Relaxed structures: I4/mcm Ta2Si(101) on Fm-3m TiC(100)

3 cells of Ta2Si(101) on 8 of TiC(100), with [010] along [011]; the film is strained by +2.5% and −0.6% in the plane and −0.4% along its normal. The learned potential PET-MAD placed the film on the substrate, for up to three pairs of terminations. DFT then relaxed up to 6 Å on each side of the interface, with the rest of the substrate held and the rest of the film rigid, and the same atoms of each slab alone.

The interface (48 C, 18 Si, 36 Ta and 48 Ti atoms), relaxed in r2SCAN+rVV10:
150
Lattice="-6.1178 0 0 -3.0589 -12.2356 0 0 0 35.84" pbc="T T F"
C -6.119 -9.177 6.506
C -3.06 -9.177 6.506
C -6.119 -6.118 6.506
C -3.06 -6.118 6.506
C -6.119 -3.059 6.506
C -3.06 -3.059 6.506
C -3.06 0 6.506
C -0.001 0 6.506
Ti -7.649 -10.706 6.607
Ti -4.59 -10.706 6.607
Ti -7.649 -7.647 6.607
Ti -4.59 -7.647 6.607
Ti -4.59 -4.588 6.607
Ti -1.531 -4.588 6.607
Ti -4.59 -1.529 6.607
Ti -1.531 -1.529 6.607
Ti -6.119 -12.234 8.696
Ti -3.06 -12.234 8.696
C -7.649 -10.707 8.679
C -4.59 -10.707 8.679
Ti -6.119 -9.175 8.696
Ti -3.06 -9.175 8.696
C -7.649 -7.648 8.679
C -4.59 -7.648 8.679
Ti -6.119 -6.116 8.696
Ti -3.06 -6.116 8.696
C -4.59 -4.589 8.679
C -1.531 -4.589 8.679
Ti -6.119 -3.057 8.696
Ti -3.06 -3.057 8.696
C -4.59 -1.53 8.679
C -1.531 -1.53 8.679
Ti -7.648 -10.704 10.84
Ti -4.589 -10.704 10.84
C -6.118 -9.178 10.832
C -3.059 -9.178 10.832
Ti -7.648 -7.645 10.84
Ti -4.589 -7.645 10.84
C -6.118 -6.119 10.832
C -3.059 -6.119 10.832
Ti -4.589 -4.586 10.84
Ti -1.531 -4.586 10.84
C -6.118 -3.06 10.832
C -3.059 -3.06 10.832
Ti -4.589 -1.527 10.84
Ti -1.531 -1.527 10.84
C -3.059 -0.001 10.832
C 0 -0.001 10.832
Ti -9.172 -12.221 12.969
Ti -6.122 -12.222 12.974
C -7.646 -10.7 13.006
C -4.587 -10.7 13
Ti -6.117 -9.167 13.002
Ti -3.06 -9.169 13.01
C -7.646 -7.647 13.013
C -4.587 -7.644 13.027
Ti -6.116 -6.127 13.005
Ti -3.063 -6.127 13.004
C -4.592 -4.591 13.001
C -1.532 -4.594 13.017
Ti -6.111 -3.072 12.974
Ti -3.069 -3.069 12.973
C -4.59 -1.533 12.987
C -1.533 -1.528 13
Ti -1.531 -1.529 15.044
Ti -7.645 -10.687 15.127
Ti -4.581 -10.711 15.138
Ti -4.591 -4.597 15.141
Ti -1.536 -4.586 15.115
C -6.137 -3.054 15.144
Ti -4.595 -1.529 15.091
C -6.115 -0.003 15.119
C -3.053 -0.011 15.138
C -6.112 -9.182 15.179
C -3.057 -9.176 15.22
Ti -7.647 -7.651 15.168
Ti -4.587 -7.651 15.183
C -6.123 -6.112 15.225
C -3.053 -6.114 15.183
C -3.047 -3.052 15.162
Ti -9.114 -12.226 17.142
Ti -6.082 -9.233 17.238
Ti -3.071 -6.115 17.249
Ti -6.113 -3.027 17.188
Ti -3.051 -3.016 17.207
Ti -3.085 -0.024 17.179
Ti -3.086 -9.238 17.345
Ti -6.114 -6.073 17.31
C -4.608 -4.525 17.318
C -4.612 -1.526 17.319
C -7.634 -10.758 17.424
C -4.562 -10.785 17.36
C -7.606 -7.684 17.368
C -4.544 -7.609 17.488
C -1.547 -4.523 17.584
C -1.553 -1.506 17.742
Si -5.127 -1.418 19.257
Ta -4.54 -12.109 19.37
Ta -7.437 -7.891 19.422
Ta -4.535 -4.099 19.408
Si -2.222 -5.367 19.519
Ta -7.501 -11.03 19.642
Si -5.382 -9.533 19.705
Ta -4.369 -7.135 19.735
Ta -1.371 -2.861 19.707
Ta -3.279 -9.535 21.165
Ta -6.349 -5.494 21.167
Ta -3.351 -1.385 21.198
Si -5.483 -11.112 21.54
Si -2.406 -7.01 21.546
Si -5.494 -2.948 21.489
Ta -0.311 -0.516 21.791
Ta -6.434 -8.649 21.95
Ta -3.348 -4.56 21.865
Ta -7.521 -11.164 23.131
Ta -4.439 -7.047 23.147
Ta -1.383 -2.974 23.144
Si -2.399 -8.691 23.477
Si -5.439 -4.598 23.454
Si -2.365 -0.53 23.456
Ta -4.427 -10.345 23.817
Ta -7.487 -6.249 23.818
Ta -4.437 -2.165 23.787
Ta -6.385 -8.681 25.055
Ta -3.326 -4.603 25.055
Ta -0.267 -0.524 25.055
Si -8.471 -10.291 25.422
Si -5.412 -6.212 25.422
Si -2.353 -2.134 25.422
Ta -6.386 -11.889 25.766
Ta -3.328 -7.81 25.766
Ta -6.386 -3.732 25.766
Ta -4.435 -10.297 27.009
Ta -7.494 -6.219 27.009
Ta -4.435 -2.14 27.009
Si -8.466 -11.941 27.322
Si -5.407 -7.862 27.322
Si -2.348 -3.784 27.322
Ta -7.508 -9.428 27.701
Ta -4.449 -5.35 27.701
Ta -1.39 -1.271 27.701
Ta -6.36 -11.852 28.819
Ta -3.301 -7.773 28.819
Ta -6.36 -3.695 28.819
Ta -3.382 -10.88 29.383
Ta -6.441 -6.801 29.383
Ta -3.382 -2.723 29.383
Si -5.447 -9.336 29.456
Si -2.388 -5.257 29.456
Si -5.447 -1.179 29.456

The strained slab of I4/mcm Ta2Si(101) alone (18 Si and 36 Ta atoms), relaxed in r2SCAN+rVV10:
54
Lattice="-6.1178 0 0 -3.0589 -12.2356 0 0 0 23.04" pbc="T T F"
Si -5.433 -9.55 6.465
Si -2.374 -5.471 6.466
Si -5.433 -1.392 6.465
Ta -4.382 -12.026 6.553
Ta -7.441 -7.948 6.553
Ta -4.383 -3.87 6.553
Ta -7.557 -11.138 7.095
Ta -4.498 -7.06 7.095
Ta -1.439 -2.981 7.095
Ta -3.371 -9.514 8.207
Ta -6.429 -5.435 8.207
Ta -3.371 -1.357 8.207
Si -5.47 -11.089 8.615
Si -2.411 -7.01 8.615
Si -5.47 -2.932 8.615
Ta -6.435 -8.645 8.921
Ta -3.376 -4.566 8.921
Ta -0.317 -0.487 8.921
Ta -7.531 -11.131 10.219
Ta -4.472 -7.052 10.219
Ta -1.413 -2.974 10.219
Si -2.399 -8.666 10.524
Si -5.457 -4.588 10.524
Si -2.398 -0.509 10.524
Ta -4.454 -10.293 10.883
Ta -7.513 -6.215 10.883
Ta -4.454 -2.136 10.883
Ta -6.409 -8.649 12.13
Ta -3.35 -4.57 12.13
Ta -0.291 -0.492 12.13
Si -8.496 -10.258 12.497
Si -5.437 -6.179 12.497
Si -2.378 -2.101 12.497
Ta -6.411 -11.856 12.841
Ta -3.352 -7.777 12.841
Ta -6.411 -3.699 12.841
Ta -4.46 -10.264 14.084
Ta -7.519 -6.186 14.084
Ta -4.46 -2.107 14.084
Si -8.49 -11.908 14.397
Si -5.431 -7.83 14.397
Si -2.373 -3.751 14.397
Ta -7.533 -9.396 14.776
Ta -4.474 -5.317 14.776
Ta -1.415 -1.239 14.776
Ta -6.385 -11.819 15.894
Ta -3.326 -7.74 15.894
Ta -6.385 -3.662 15.894
Ta -3.407 -10.847 16.458
Si -5.472 -9.303 16.531
Ta -6.466 -6.768 16.458
Si -2.413 -5.224 16.531
Ta -3.407 -2.69 16.458
Si -5.472 -1.146 16.531
